Relaxed structures: amorphous Nb0.7Zr0.3O2.35 on 4H-SiC

The learned potential PET-MAD made the insulator by melting and quenching. DFT then relaxed each cell, the stacks only partly.

A periodic stack with two interfaces, and hydrogen caps where the channel is cut (C120H24Nb20O78Si120Zr8), relaxed in r2SCAN:
370
Lattice="9.2284 5.328 0 -9.2284 5.328 0 0 0 46.8045" pbc="T T T"
Si 1.495 2.664 0.046
Si 6.207 5.299 0.045
Si -4.599 7.982 0.017
Si -1.521 7.96 0.033
Si 0.04 10.629 -0.003
Si -1.535 2.651 0.056
Si 0.044 5.322 0.078
C 3.079 7.089 0.509
C -4.622 4.429 0.632
C -1.544 4.449 0.605
C 4.628 4.436 0.599
C -6.157 7.098 0.564
C -3.074 7.088 0.623
C 0.006 7.091 0.649
C 6.148 7.089 0.591
C -1.498 9.74 0.643
C 1.556 9.742 0.635
C -0.013 1.743 0.659
C 1.568 4.43 0.664
Si -0.004 1.766 2.529
Si -4.618 4.436 2.507
Si -1.543 4.445 2.509
Si 1.548 4.44 2.529
Si 4.613 4.44 2.505
Si -6.152 7.102 2.498
Si -3.075 7.098 2.515
Si 0.002 7.104 2.527
Si 3.076 7.102 2.465
Si 6.148 7.101 2.506
Si -1.526 9.762 2.524
Si 1.543 9.759 2.511
C -1.538 0.888 3.142
C 1.538 0.888 3.142
C -6.152 3.552 3.142
C -3.076 3.552 3.142
C 0 3.552 3.142
C 3.076 3.552 3.142
C 6.152 3.552 3.142
C -4.614 6.216 3.142
C -1.538 6.216 3.142
C 1.538 6.216 3.142
C 4.614 6.216 3.142
C 0 8.88 3.142
Si -1.538 0.888 5.036
Si 1.538 0.888 5.036
Si -6.152 3.552 5.036
Si -3.076 3.552 5.036
Si 0 3.552 5.036
Si 3.076 3.552 5.036
Si 6.152 3.552 5.036
Si -4.614 6.216 5.036
Si -1.538 6.216 5.036
Si 1.538 6.216 5.036
Si 4.614 6.216 5.036
Si 0 8.88 5.036
C -3.076 1.776 5.666
C 0 1.776 5.666
C 3.076 1.776 5.666
C -7.69 4.44 5.666
C -4.614 4.44 5.666
C -1.538 4.44 5.666
C 1.538 4.44 5.666
C 4.614 4.44 5.666
C 7.69 4.44 5.666
C -3.076 7.104 5.666
C 0 7.104 5.666
C 3.076 7.104 5.666
Si -3.076 1.776 7.554
Si 0 1.776 7.554
Si 3.076 1.776 7.554
Si -7.69 4.44 7.554
Si -4.614 4.44 7.554
Si -1.538 4.44 7.554
Si 1.538 4.44 7.554
Si 4.614 4.44 7.554
Si 7.69 4.44 7.554
Si -3.076 7.104 7.554
Si 0 7.104 7.554
Si 3.076 7.104 7.554
C 0 0 8.178
C -4.614 2.664 8.178
C -1.538 2.664 8.178
C 1.538 2.664 8.178
C 4.614 2.664 8.178
C -6.152 5.328 8.178
C -3.076 5.328 8.178
C 0 5.328 8.178
C 3.076 5.328 8.178
C 6.152 5.328 8.178
C -1.538 7.992 8.178
C 1.538 7.992 8.178
Si 0 0 10.071
Si -4.614 2.664 10.071
Si -1.538 2.664 10.071
Si 1.538 2.664 10.071
Si 4.614 2.664 10.071
Si -6.152 5.328 10.071
Si -3.076 5.328 10.071
Si 0 5.328 10.071
Si 3.076 5.328 10.071
Si 6.152 5.328 10.071
Si -1.538 7.992 10.071
Si 1.538 7.992 10.071
C -3.076 1.776 10.702
C 0 1.776 10.702
C 3.076 1.776 10.702
C -7.69 4.44 10.702
C -4.614 4.44 10.702
C -1.538 4.44 10.702
C 1.538 4.44 10.702
C 4.614 4.44 10.702
C 7.69 4.44 10.702
C -3.076 7.104 10.702
C 0 7.104 10.702
C 3.076 7.104 10.702
H -3.076 1.776 11.772
H 0 1.776 11.772
H 3.076 1.776 11.772
H -7.69 4.44 11.772
H -4.614 4.44 11.772
H -1.538 4.44 11.772
H 1.538 4.44 11.772
H 4.614 4.44 11.772
H 7.69 4.44 11.772
H -3.076 7.104 11.772
H 0 7.104 11.772
H 3.076 7.104 11.772
H -3.076 1.776 15.632
H 0 1.776 15.632
H 3.076 1.776 15.632
H -7.69 4.44 15.632
H -4.614 4.44 15.632
H -1.538 4.44 15.632
H 1.538 4.44 15.632
H 4.614 4.44 15.632
H 7.69 4.44 15.632
H -3.076 7.104 15.632
H 0 7.104 15.632
H 3.076 7.104 15.632
C -3.076 1.776 16.702
C 0 1.776 16.702
C 3.076 1.776 16.702
C -7.69 4.44 16.702
C -4.614 4.44 16.702
C -1.538 4.44 16.702
C 1.538 4.44 16.702
C 4.614 4.44 16.702
C 7.69 4.44 16.702
C -3.076 7.104 16.702
C 0 7.104 16.702
C 3.076 7.104 16.702
Si 0 0 17.333
Si -4.614 2.664 17.333
Si -1.538 2.664 17.333
Si 1.538 2.664 17.333
Si 4.614 2.664 17.333
Si -6.152 5.328 17.333
Si -3.076 5.328 17.333
Si 0 5.328 17.333
Si 3.076 5.328 17.333
Si 6.152 5.328 17.333
Si -1.538 7.992 17.333
Si 1.538 7.992 17.333
C 0 0 19.227
C -4.614 2.664 19.227
C -1.538 2.664 19.227
C 1.538 2.664 19.227
C 4.614 2.664 19.227
C -6.152 5.328 19.227
C -3.076 5.328 19.227
C 0 5.328 19.227
C 3.076 5.328 19.227
C 6.152 5.328 19.227
C -1.538 7.992 19.227
C 1.538 7.992 19.227
Si -3.076 1.776 19.85
Si 0 1.776 19.85
Si 3.076 1.776 19.85
Si -7.69 4.44 19.85
Si -4.614 4.44 19.85
Si -1.538 4.44 19.85
Si 1.538 4.44 19.85
Si 4.614 4.44 19.85
Si 7.69 4.44 19.85
Si -3.076 7.104 19.85
Si 0 7.104 19.85
Si 3.076 7.104 19.85
C -3.076 1.776 21.738
C 0 1.776 21.738
C 3.076 1.776 21.738
C -7.69 4.44 21.738
C -4.614 4.44 21.738
C -1.538 4.44 21.738
C 1.538 4.44 21.738
C 4.614 4.44 21.738
C 7.69 4.44 21.738
C -3.076 7.104 21.738
C 0 7.104 21.738
C 3.076 7.104 21.738
Si -1.538 0.888 22.369
Si 1.538 0.888 22.369
Si -6.152 3.552 22.369
Si -3.076 3.552 22.369
Si 0 3.552 22.369
Si 3.076 3.552 22.369
Si 6.152 3.552 22.369
Si -4.614 6.216 22.369
Si -1.538 6.216 22.369
Si 1.538 6.216 22.369
Si 4.614 6.216 22.369
Si 0 8.88 22.369
C -1.538 0.888 24.262
C 1.538 0.888 24.262
C -6.152 3.552 24.262
C -3.076 3.552 24.262
C 0 3.552 24.262
C 3.076 3.552 24.262
C 6.152 3.552 24.262
C -4.614 6.216 24.262
C -1.538 6.216 24.262
C 1.538 6.216 24.262
C 4.614 6.216 24.262
C 0 8.88 24.262
Si -3.073 1.778 24.894
Si -0.008 1.782 24.941
Si 3.075 1.776 24.883
Si -7.695 4.444 24.9
Si -4.615 4.445 24.905
Si -1.533 4.437 24.886
Si 1.54 4.438 24.881
Si 4.613 4.433 24.888
Si 7.682 4.443 24.915
Si -3.074 7.106 24.876
Si 0 7.101 24.892
Si 3.072 7.11 24.888
C -3.087 1.788 26.77
C 3.074 1.777 26.755
C -1.525 4.448 26.759
C 1.547 4.441 26.756
C 4.599 4.425 26.779
C -7.712 4.461 26.774
C -4.612 4.469 26.822
C 7.653 4.453 26.833
C -3.071 7.118 26.757
C -0.004 7.099 26.776
C 3.062 7.128 26.779
C -0.026 1.807 26.915
Si 3.072 5.346 27.341
Si -4.625 2.677 27.375
Si 1.574 2.677 27.419
Si -6.191 5.346 27.423
Si 0.015 5.317 27.398
Si -3.029 5.357 27.362
Si 6.089 5.358 27.432
Si -4.615 7.966 27.38
Si -1.537 7.981 27.384
Si 1.513 8.02 27.415
Si -1.615 2.719 27.494
Si 9.204 5.327 27.472
O 0.158 5.186 29.025
O -2.825 5.424 29.001
O 3.069 5.381 29.005
O -6.289 5.492 29.046
O 5.791 5.489 29.044
O -4.552 7.792 29.038
O 4.606 7.991 29.026
O 1.399 8.097 29.026
O 1.826 2.769 29.069
O -1.962 2.923 29.113
O -1.508 7.883 29.052
O -0.092 10.5 29.09
Zr 1.556 4.465 30.233
Nb -3.314 3.708 30.348
Zr 0.088 8.928 30.309
Nb 4.522 6.135 30.389
Zr -5.766 6.883 30.377
Nb -2.642 6.935 30.484
O -4.229 5.356 30.875
O 4.88 7.745 31.333
O 2.997 5.429 31.427
O -1.746 8.621 31.422
O 0.809 7.275 31.476
O 2.449 2.86 31.562
O 5.572 5.221 31.599
O -1.544 6.115 31.567
O -4.075 7.722 31.565
O -2.115 3.566 31.831
O 0.792 10.059 31.926
O 0.508 4.497 32.081
O -0.386 1.603 32.759
Nb 6.016 3.772 32.796
Nb -0.743 3.325 33.11
Nb 0.225 6.677 33.075
Zr 2.482 4.214 33.197
Nb -0.04 10.294 33.559
O 4.376 4.034 33.71
O 7.339 4.888 33.694
O 1.741 6.019 33.859
O 0.104 8.374 33.948
O -3.994 5.01 34.09
O -1.052 5.364 34.087
O -2.802 7.633 34.081
O 1.11 3.212 34.342
Nb -2.758 5.928 34.823
O -1.347 2.92 34.973
O 0.664 0.58 35.088
Nb 0.148 2.283 35.887
O -3.086 5.905 36.764
O 1.049 3.396 37.125
O -0.964 1.512 37.291
O -3.059 3.179 37.619
O -0.908 4.944 38.091
Nb -2.895 4.858 38.317
O 2.969 4.62 38.605
Nb 0.88 4.731 38.619
Nb -2.034 1.847 38.824
O 5.821 6.01 39.102
O 1.096 6.502 39.082
O -4.614 5.13 39.203
O -2.272 3.47 39.912
Nb 4.158 5.142 39.883
O -0.631 1.355 40.038
O -2.392 6.107 40.09
O -0.486 8.607 40.062
O 2.475 1.622 40.215
O 5.791 3.616 40.234
O 0.431 3.996 40.308
O 3.367 6.706 40.411
O -6.946 4.021 40.535
Nb -5.768 5.446 40.656
Nb -2.007 7.913 40.725
Zr 1.369 7.569 40.817
Zr 0.776 2.051 41.235
O 3.327 4.274 41.342
Zr -1.494 4.659 41.409
O -0.4 6.539 41.585
O -4.898 5.804 42.254
O -0.748 2.813 42.465
O -3.191 3.915 42.543
O -7.896 5.97 42.615
O 1.866 6.39 42.73
O -2.167 8.084 42.718
O 0.508 8.667 42.743
O 1.571 3.584 42.978
O 4.912 4.675 43.117
Nb 2.883 4.897 43.116
O -6.129 3.71 43.163
O -1.083 5.122 43.373
Zr -0.189 7.005 43.74
Nb -4.423 4.34 43.795
Nb -7.729 4.562 43.836
Nb -0.16 3.55 44.132
Nb 6.028 3.65 44.107
O -4.477 2.857 45.1
O 3.057 5.141 45.069
O -6.2 5.213 45.136
O -3.338 5.326 45.131
O -4.432 8.033 45.147
O 1.266 8.023 45.115
O -1.47 2.755 45.211
O 6.406 5.122 45.217
O -9.014 5.241 45.166
O 0.202 5.342 45.241
O -1.55 7.915 45.169
O 1.217 2.758 45.253
Si -4.6 2.68 46.723
Si 3.082 5.29 46.717
Si 1.509 7.981 46.748
Si -6.156 5.299 46.782
Si -3.119 5.321 46.764

A periodic stack with two interfaces, and hydrogen caps where the channel is cut (C120H24Nb20O78Si120Zr8), relaxed in r2SCAN:
370
Lattice="9.2284 5.328 0 -9.2284 5.328 0 0 0 47.8052" pbc="T T T"
Si 0.021 0.038 0.013
Si -1.542 8.015 0.01
Si -4.588 2.665 0.057
Si 6.144 5.357 0.056
Si 1.523 8.025 0.189
C -1.53 4.466 0.539
C -6.171 7.091 0.542
C -0.006 1.806 0.621
C -4.585 4.449 0.619
C 1.529 4.444 0.571
C 4.594 4.458 0.607
C 7.701 4.466 0.608
C -3.112 7.13 0.569
C -3.072 1.79 0.69
C -7.679 4.479 0.658
C -0.017 7.12 0.68
C 3.085 7.109 0.654
Si -3.073 1.78 2.54
Si 0.001 1.784 2.507
Si -4.605 4.445 2.508
Si -1.535 4.446 2.474
Si 1.533 4.437 2.487
Si 4.607 4.44 2.506
Si 7.695 4.444 2.509
Si -7.687 4.454 2.534
Si -6.156 7.098 2.475
Si -3.088 7.106 2.482
Si -0.008 7.1 2.536
Si 3.084 7.097 2.535
C -1.538 0.888 3.142
C 1.538 0.888 3.142
C -6.152 3.552 3.142
C -3.076 3.552 3.142
C 0 3.552 3.142
C 3.076 3.552 3.142
C 6.152 3.552 3.142
C -4.614 6.216 3.142
C -1.538 6.216 3.142
C 1.538 6.216 3.142
C 4.614 6.216 3.142
C 0 8.88 3.142
Si -1.538 0.888 5.036
Si 1.538 0.888 5.036
Si -6.152 3.552 5.036
Si -3.076 3.552 5.036
Si 0 3.552 5.036
Si 3.076 3.552 5.036
Si 6.152 3.552 5.036
Si -4.614 6.216 5.036
Si -1.538 6.216 5.036
Si 1.538 6.216 5.036
Si 4.614 6.216 5.036
Si 0 8.88 5.036
C -3.076 1.776 5.666
C 0 1.776 5.666
C 3.076 1.776 5.666
C -7.69 4.44 5.666
C -4.614 4.44 5.666
C -1.538 4.44 5.666
C 1.538 4.44 5.666
C 4.614 4.44 5.666
C 7.69 4.44 5.666
C -3.076 7.104 5.666
C 0 7.104 5.666
C 3.076 7.104 5.666
Si -3.076 1.776 7.554
Si 0 1.776 7.554
Si 3.076 1.776 7.554
Si -7.69 4.44 7.554
Si -4.614 4.44 7.554
Si -1.538 4.44 7.554
Si 1.538 4.44 7.554
Si 4.614 4.44 7.554
Si 7.69 4.44 7.554
Si -3.076 7.104 7.554
Si 0 7.104 7.554
Si 3.076 7.104 7.554
C 0 0 8.178
C -4.614 2.664 8.178
C -1.538 2.664 8.178
C 1.538 2.664 8.178
C 4.614 2.664 8.178
C -6.152 5.328 8.178
C -3.076 5.328 8.178
C 0 5.328 8.178
C 3.076 5.328 8.178
C 6.152 5.328 8.178
C -1.538 7.992 8.178
C 1.538 7.992 8.178
Si 0 0 10.071
Si -4.614 2.664 10.071
Si -1.538 2.664 10.071
Si 1.538 2.664 10.071
Si 4.614 2.664 10.071
Si -6.152 5.328 10.071
Si -3.076 5.328 10.071
Si 0 5.328 10.071
Si 3.076 5.328 10.071
Si 6.152 5.328 10.071
Si -1.538 7.992 10.071
Si 1.538 7.992 10.071
C -3.076 1.776 10.702
C 0 1.776 10.702
C 3.076 1.776 10.702
C -7.69 4.44 10.702
C -4.614 4.44 10.702
C -1.538 4.44 10.702
C 1.538 4.44 10.702
C 4.614 4.44 10.702
C 7.69 4.44 10.702
C -3.076 7.104 10.702
C 0 7.104 10.702
C 3.076 7.104 10.702
H -3.076 1.776 11.772
H 0 1.776 11.772
H 3.076 1.776 11.772
H -7.69 4.44 11.772
H -4.614 4.44 11.772
H -1.538 4.44 11.772
H 1.538 4.44 11.772
H 4.614 4.44 11.772
H 7.69 4.44 11.772
H -3.076 7.104 11.772
H 0 7.104 11.772
H 3.076 7.104 11.772
H -3.076 1.776 15.632
H 0 1.776 15.632
H 3.076 1.776 15.632
H -7.69 4.44 15.632
H -4.614 4.44 15.632
H -1.538 4.44 15.632
H 1.538 4.44 15.632
H 4.614 4.44 15.632
H 7.69 4.44 15.632
H -3.076 7.104 15.632
H 0 7.104 15.632
H 3.076 7.104 15.632
C -3.076 1.776 16.702
C 0 1.776 16.702
C 3.076 1.776 16.702
C -7.69 4.44 16.702
C -4.614 4.44 16.702
C -1.538 4.44 16.702
C 1.538 4.44 16.702
C 4.614 4.44 16.702
C 7.69 4.44 16.702
C -3.076 7.104 16.702
C 0 7.104 16.702
C 3.076 7.104 16.702
Si 0 0 17.333
Si -4.614 2.664 17.333
Si -1.538 2.664 17.333
Si 1.538 2.664 17.333
Si 4.614 2.664 17.333
Si -6.152 5.328 17.333
Si -3.076 5.328 17.333
Si 0 5.328 17.333
Si 3.076 5.328 17.333
Si 6.152 5.328 17.333
Si -1.538 7.992 17.333
Si 1.538 7.992 17.333
C 0 0 19.227
C -4.614 2.664 19.227
C -1.538 2.664 19.227
C 1.538 2.664 19.227
C 4.614 2.664 19.227
C -6.152 5.328 19.227
C -3.076 5.328 19.227
C 0 5.328 19.227
C 3.076 5.328 19.227
C 6.152 5.328 19.227
C -1.538 7.992 19.227
C 1.538 7.992 19.227
Si -3.076 1.776 19.85
Si 0 1.776 19.85
Si 3.076 1.776 19.85
Si -7.69 4.44 19.85
Si -4.614 4.44 19.85
Si -1.538 4.44 19.85
Si 1.538 4.44 19.85
Si 4.614 4.44 19.85
Si 7.69 4.44 19.85
Si -3.076 7.104 19.85
Si 0 7.104 19.85
Si 3.076 7.104 19.85
C -3.076 1.776 21.738
C 0 1.776 21.738
C 3.076 1.776 21.738
C -7.69 4.44 21.738
C -4.614 4.44 21.738
C -1.538 4.44 21.738
C 1.538 4.44 21.738
C 4.614 4.44 21.738
C 7.69 4.44 21.738
C -3.076 7.104 21.738
C 0 7.104 21.738
C 3.076 7.104 21.738
Si -1.538 0.888 22.369
Si 1.538 0.888 22.369
Si -6.152 3.552 22.369
Si -3.076 3.552 22.369
Si 0 3.552 22.369
Si 3.076 3.552 22.369
Si 6.152 3.552 22.369
Si -4.614 6.216 22.369
Si -1.538 6.216 22.369
Si 1.538 6.216 22.369
Si 4.614 6.216 22.369
Si 0 8.88 22.369
C -1.538 0.888 24.262
C 1.538 0.888 24.262
C -6.152 3.552 24.262
C -3.076 3.552 24.262
C 0 3.552 24.262
C 3.076 3.552 24.262
C 6.152 3.552 24.262
C -4.614 6.216 24.262
C -1.538 6.216 24.262
C 1.538 6.216 24.262
C 4.614 6.216 24.262
C 0 8.88 24.262
Si -3.076 1.776 24.877
Si 0.001 1.774 24.901
Si -4.617 4.436 24.883
Si -1.54 4.436 24.879
Si 1.541 4.434 24.901
Si 4.613 4.435 24.906
Si -6.151 7.099 24.892
Si -3.079 7.101 24.904
Si 0.002 7.101 24.909
Si 3.077 7.101 24.893
Si -1.538 9.761 24.891
Si 1.544 9.761 24.89
C 0.001 1.76 26.808
C -4.619 4.416 26.773
C -1.546 4.423 26.762
C 1.543 4.417 26.8
C 4.616 4.423 26.814
C -6.148 7.079 26.77
C -3.082 7.083 26.811
C 0.002 7.086 26.835
C 3.084 7.086 26.78
C 6.157 7.095 26.756
C -1.536 9.743 26.784
C 1.552 9.739 26.779
Si 1.557 2.633 27.439
Si -1.541 2.651 27.38
Si -6.145 5.31 27.383
Si -3.088 5.296 27.388
Si -0.006 5.286 27.383
Si 3.074 5.316 27.432
Si 6.163 5.32 27.367
Si -1.555 7.974 27.432
Si 1.561 7.963 27.435
Si 4.622 7.965 27.39
Si 0.011 10.623 27.388
Si -4.628 7.969 27.45
O -3.15 5.148 29.037
O -0.113 5.132 29.031
O 6.244 5.478 29.002
O 0.111 10.509 29.004
O -4.558 2.632 29.055
O 1.663 2.575 29.058
O 4.494 2.599 29.07
O -1.624 2.715 29.051
O -6.104 5.266 29.074
O 3.028 5.415 29.061
O -1.618 7.967 29.074
O 1.663 7.968 29.096
Nb 6.317 6.801 30.344
Zr 3.077 2.142 30.421
Nb -1.142 4.291 30.386
Nb -4.519 4.473 30.378
Zr 1.329 9.766 30.351
Zr 2.933 6.749 30.522
Nb -1.527 7.779 30.967
O -6.052 3.514 31.085
O -2.966 3.498 31.073
O -4.761 6.016 31.245
O -1.503 5.879 31.326
O 4.782 6.426 31.282
O -1.503 0.994 31.353
O -7.679 6.169 31.399
O 0.06 8.69 31.433
O 0.032 3.47 31.476
O -2.848 8.528 31.777
O 2.948 3.447 31.874
O 1.946 5.947 32.023
Zr 0.054 1.517 32.701
Nb 1.914 4.369 33.183
O -1.555 2.641 33.571
O 8.856 5.242 33.807
O 1.294 2.587 33.884
O 0.116 4.965 33.966
O -2.886 5.251 34.122
O -1.232 7.512 34.076
Nb -1.425 4.155 34.515
O 2.912 4.481 34.703
Nb -1.183 9.178 34.775
Nb -3.228 7.032 34.911
O 6.246 3.817 35.023
O -5.106 7.118 34.994
Zr 2.718 2.801 35.993
O -1.313 3.449 36.314
O 1.157 1.525 36.536
O -2.698 6.683 36.497
O -0.529 9.108 36.572
O 1.29 3.944 37.232
Nb -0.154 2.468 37.426
O 3.808 2.76 37.694
O -1.225 0.914 37.948
Nb -1.226 9.703 38.227
O 6.305 3.69 38.586
O 0.932 6.419 38.605
Nb 1.341 4.818 39.015
O -0.051 3.157 39.21
Nb 4.564 3.267 39.418
O 3.185 4.634 39.392
O -0.072 9.328 39.52
O -4.778 7.065 40.521
O 0.599 4.766 40.936
O -0.184 0.945 40.988
O 5.244 4.231 40.966
O 2.092 2.497 41.222
Nb 0.306 2.658 41.345
O -6.875 5.225 41.547
O 0.639 7.58 41.597
Zr 0.356 9.653 41.625
Nb -5.82 6.554 42.181
O -1.551 9.563 42.151
Nb 0.414 5.958 42.446
Nb 5.905 4.024 42.735
O -1.234 5.493 43.026
O 4.069 3.113 43.079
O 0.14 2.792 43.162
O -4.851 5.387 43.403
O -8.482 4.955 43.594
O 1.859 5.265 43.645
O 5.393 5.518 43.738
O -2.776 7.784 43.698
O 2.291 1.676 43.858
O -1.382 1.057 44.025
O -3.508 3.117 44.002
O 0.22 7.25 44.119
O 2.945 8.073 44.159
Nb 0.469 1.123 44.559
Nb -5.027 4.024 44.724
Zr 2.998 3.469 44.752
Zr -1.779 6.55 44.84
Nb 6.328 6.876 44.938
Nb 1.749 6.766 45.039
O 1.463 2.654 46.042
O -3.071 5.402 46.045
O 4.326 2.869 46.094
O -5.973 5.019 46.122
O 2.908 5.388 46.1
O 0.091 5.627 46.095
O 0.192 0.18 46.192
O -1.655 2.497 46.17
O -4.476 2.634 46.215
O 6.091 5.488 46.247
O -1.542 7.957 46.205
O 1.563 8.019 46.374
Si 1.508 2.663 47.723
Si 4.568 2.703 47.725
Si -3.077 5.353 47.712
Si 0.014 5.385 47.731
Si -1.557 2.659 47.796
Si -6.12 5.285 47.763
Si 3.057 5.348 47.793
